Relaxed structures from a DFT study of a free-standing (-111) film of 5 cation layers cut from monoclinic (P21/c) Hf0.5Zr0.5O2; Hf and Zr in alternate planes, with 1 HF taken up on each face per 44 Å² cell

They can include metastable forms, forms that only their symmetry keeps from distorting, and reference structures, such as a clean host or a free molecule. Many lattices were held, and may come from another functional. Learned potentials proposed many of the starting structures, and made any amorphous part.

A film (2 F, 2 H, 10 Hf, 40 O and 10 Zr atoms), relaxed in r2SCAN+rVV10:
64
Lattice="6.7262 0 0 3.2387 6.5365 0 0 0 30.9" pbc="T T F"
F 3.949 4.852 6.996
H 8.186 4.45 7.195
O 8.34 4.281 8.127
O 5.585 3.511 8.698
O 0.213 0.312 8.806
Zr 3.658 4.527 8.883
O 3.369 2.441 9.11
O 3.958 0.024 9.246
Hf 5.365 1.592 9.374
Zr 2.044 0.959 9.598
Hf 7.041 4.546 9.735
O 7.347 2.404 10.194
O 5.136 5.46 10.285
O 8.998 4.753 10.558
O 5.121 1.816 11.328
O 2.363 1.148 11.692
O 6.845 4.308 11.904
Zr 7.092 2.092 12.251
O 0.199 0.06 12.429
Hf 5.353 5.673 12.479
Zr 8.846 5.023 12.569
O 4.048 4.099 12.655
Hf 3.839 2.09 12.931
O 7.329 6.443 13.234
O 1.891 3.008 13.424
O 5.752 2.289 13.791
O 5.16 5.977 14.482
O 9.095 5.255 14.869
O 3.607 1.865 15.052
Zr 7.112 6.176 15.368
O 6.924 4.151 15.588
Hf 2.121 3.268 15.653
O 7.544 1.678 15.826
Zr 5.6 2.589 15.812
Hf 3.862 6.2 16.058
O 4.096 4.001 16.416
O 5.378 0.586 16.589
O 5.788 6.379 16.935
O 1.93 3.529 17.664
O 5.861 2.819 18.029
O 3.628 5.966 18.193
Zr 3.876 3.75 18.552
Hf 5.63 0.816 18.791
O 3.701 1.734 18.803
Zr 2.372 0.147 18.957
O 7.547 5.782 18.956
Hf 7.337 3.767 19.239
O 0.873 1.56 19.579
O 5.395 4.68 19.754
O 2.528 4.074 20.11
O 5.471 1.048 20.807
O 2.583 0.342 21.154
O 7.119 3.462 21.35
Zr 0.692 1.283 21.754
O 4.309 3.306 21.959
Hf 5.689 4.87 22.021
Zr 2.373 4.235 22.092
Hf 4.126 1.286 22.273
O 3.781 5.808 22.261
O 7.61 5.717 22.599
O 2.213 2.24 22.833
O 5.929 1.555 23.358
H 5.978 2.429 23.792
F 5.77 4.287 23.904

A film (2 F, 2 H, 10 Hf, 40 O and 10 Zr atoms), relaxed in r2SCAN+rVV10:
64
Lattice="6.7262 0 0 3.2387 6.5365 0 0 0 31.1" pbc="T T F"
F 3.953 4.808 7.023
H 8.19 4.407 7.226
O 8.346 4.244 8.159
O 5.591 3.471 8.727
O 0.219 0.265 8.837
Zr 3.664 4.483 8.911
O 3.375 2.392 9.121
O 7.209 6.516 9.297
Hf 5.372 1.551 9.404
Zr 2.049 0.916 9.629
Hf 7.048 4.499 9.769
O 7.351 2.359 10.219
O 5.143 5.415 10.319
O 9.01 4.687 10.593
O 5.124 1.801 11.357
O 2.37 1.117 11.72
O 6.85 4.263 11.938
Zr 7.1 2.052 12.281
O 0.202 0.015 12.417
Hf 5.359 5.637 12.509
Zr 8.852 4.986 12.601
O 4.064 4.063 12.731
Hf 3.847 2.047 12.962
O 7.331 6.404 13.251
O 1.898 2.969 13.457
O 5.767 2.192 13.832
O 5.153 6.023 14.504
O 9.095 5.251 14.889
O 3.609 1.833 15.089
Zr 7.116 6.154 15.396
O 6.915 4.116 15.516
Hf 2.122 3.253 15.666
Zr 5.6 2.57 15.841
O 0.839 1.668 15.94
Hf 3.86 6.18 16.088
O 4.092 3.991 16.406
O 5.383 0.564 16.63
O 5.804 6.243 16.98
O 1.905 3.662 17.657
O 5.857 2.864 18.041
O 3.619 5.977 18.235
Zr 3.877 3.772 18.545
O 3.674 1.726 18.606
Hf 5.609 0.848 18.827
Zr 2.357 0.187 18.97
O 7.582 5.819 19.144
Hf 7.331 3.783 19.25
O 0.837 1.599 19.569
O 5.389 4.706 19.784
O 2.564 3.832 20.128
O 5.351 1.43 20.805
O 2.646 0.495 21.101
O 7.1 3.57 21.385
O 3.648 5.895 21.637
Zr 0.708 1.386 21.736
Hf 5.653 5.046 21.96
Zr 2.363 4.334 22.055
Hf 4.106 1.38 22.34
O 4.383 3.532 22.456
O 7.636 5.777 22.606
O 2.226 2.342 22.784
O 5.995 1.436 23.379
F 5.265 6.177 23.6
H 6.23 0.816 24.077

A film (2 F, 2 H, 10 Hf, 40 O and 10 Zr atoms), relaxed in r2SCAN+rVV10:
64
Lattice="6.7262 0 0 3.2387 6.5365 0 0 0 30.6" pbc="T T F"
H 8.125 4.91 6.976
F 5.561 6.006 7.486
O 8.397 4.332 7.696
O 5.515 3.433 8.308
O 0.048 0.05 8.471
O 3.361 2.238 8.56
Zr 3.643 4.446 8.684
Hf 5.346 1.471 9.035
Zr 2.07 0.756 9.087
Hf 7.023 4.4 9.345
O 7.315 6.423 9.367
O 7.34 2.239 9.691
O 5.095 5.296 9.985
O 2.371 4.356 10.226
O 5.139 1.932 10.947
O 2.364 1.092 11.294
O 6.887 4.211 11.495
Zr 7.133 2.01 11.826
O 3.418 6.494 11.892
Hf 5.379 5.615 12.086
Zr 8.86 4.952 12.224
O 4.091 4.055 12.448
Hf 3.848 2.022 12.533
O 7.335 6.373 12.814
O 1.898 2.934 13.043
O 5.807 2.074 13.41
O 5.143 6.105 14.064
O 9.094 5.255 14.445
O 3.619 1.83 14.665
O 6.909 4.115 15.022
Zr 7.113 6.163 14.97
Hf 2.127 3.248 15.231
Zr 5.607 2.574 15.39
O 0.85 1.683 15.574
Hf 3.859 6.188 15.651
O 4.092 4.002 15.956
O 5.384 0.563 16.191
O 5.807 6.212 16.547
O 1.898 3.717 17.208
O 5.853 2.886 17.594
O 3.619 5.997 17.8
O 3.665 1.745 18.136
Zr 3.877 3.795 18.099
Hf 5.607 0.87 18.381
Zr 2.354 0.211 18.528
O 7.58 5.847 18.718
Hf 7.327 3.809 18.803
O 0.833 1.627 19.122
O 5.386 4.727 19.34
O 2.562 3.845 19.681
O 5.343 1.467 20.353
O 2.64 0.523 20.652
O 7.097 3.598 20.941
O 3.642 5.924 21.183
Zr 0.704 1.416 21.289
Hf 5.649 5.074 21.513
Zr 2.359 4.362 21.606
Hf 4.102 1.41 21.89
O 4.378 3.563 22.011
O 7.63 5.808 22.158
O 2.223 2.37 22.336
O 5.99 1.464 22.929
F 5.254 6.207 23.15
H 6.224 0.839 23.624
